Relaxed crystal structures

Cs2LiMnCl6 (C2/m), relaxed in r2SCAN+U+rVV10:
{"group": "C2/m", "cell": {"a": 12.533, "b": 7.02, "c": 6.027, "beta": 90.7}, "sites": [["Cs", "4i", 0.3278, 0, 0.753], ["Li", "2a", 0, 0, 0], ["Mn", "2c", 0, 0, 0.5], ["Cl", "4i", 0.1634, 0, 0.2459], ["Cl", "8j", 0.0749, 0.2341, 0.7261]]}

CsMnCl3 (Pm-3m), relaxed in r2SCAN+U+rVV10:
{"group": "Pm-3m", "cell": {"a": 5.093}, "sites": [["Cs", "1b", 0.5, 0.5, 0.5], ["Mn", "1a", 0, 0, 0], ["Cl", "3d", 0.5, 0, 0]]}

Cs2MnCl4 (I4/mmm), relaxed in r2SCAN+U+rVV10:
{"group": "I4/mmm", "cell": {"a": 5.103, "c": 16.813}, "sites": [["Cs", "4e", 0, 0, 0.356], ["Mn", "2a", 0, 0, 0], ["Cl", "4c", 0, 0.5, 0], ["Cl", "4e", 0, 0, 0.1506]]}

Cs2MnCl5 (P4/mmm), relaxed in r2SCAN+U+rVV10:
{"group": "P4/mmm", "cell": {"a": 7.063, "c": 5.185}, "sites": [["Cs", "2e", 0, 0.5, 0.5], ["Mn", "1a", 0, 0, 0], ["Cl", "1b", 0, 0, 0.5], ["Cl", "4j", 0.2325, 0.2325, 0]]}

MnCl2 (R-3m), relaxed in r2SCAN+U+rVV10:
{"group": "R-3m", "cell": {"a": 3.692, "c": 17.426}, "sites": [["Mn", "3a", 0, 0, 0], ["Cl", "6c", 0, 0, 0.2536]]}

MnCl2 (Pn-3m), relaxed in r2SCAN+U+rVV10:
{"group": "Pn-3m", "origin": 1, "cell": {"a": 5.434}, "sites": [["Mn", "2a", 0, 0, 0], ["Cl", "4b", 0.25, 0.25, 0.25]]}

Cs2LiMnCl6 (P4/mmm), relaxed in r2SCAN+U+rVV10:
{"group": "P4/mmm", "cell": {"a": 7.089, "c": 5.127}, "sites": [["Cs", "2e", 0, 0.5, 0.5], ["Mn", "1a", 0, 0, 0], ["Li", "1c", 0.5, 0.5, 0], ["Cl", "1b", 0, 0, 0.5], ["Cl", "1d", 0.5, 0.5, 0.5], ["Cl", "4j", 0.2318, 0.2318, 0]]}

Li2MnCl5 (C2/m), relaxed in r2SCAN+U+rVV10:
{"group": "I2/m", "cell": {"a": 8.081, "b": 5.28, "c": 7.631, "beta": 90.99}, "sites": [["Mn", "2a", 0, 0, 0], ["Cl", "2b", 0, 0.5, 0], ["Cl", "4i", 0.2758, 0, 0.0848], ["Cl", "4i", 0.9283, 0, 0.2896], ["Li", "4i", 0.2098, 0, 0.408]]}

Li2MnCl5 (I4/m), relaxed in r2SCAN+U+rVV10:
{"group": "I4/m", "cell": {"a": 7.643, "c": 5.57}, "sites": [["Mn", "2a", 0, 0, 0], ["Cl", "2b", 0, 0, 0.5], ["Cl", "8h", 0.2828, 0.1132, 0], ["Li", "4d", 0, 0.5, 0.25]]}

CsMnCl4 (P4/mmm), relaxed in r2SCAN+U+rVV10:
{"group": "P4/mmm", "cell": {"a": 4.821, "c": 7.631}, "sites": [["Cs", "1d", 0.5, 0.5, 0.5], ["Mn", "1a", 0, 0, 0], ["Cl", "2f", 0, 0.5, 0], ["Cl", "2g", 0, 0, 0.3017]]}
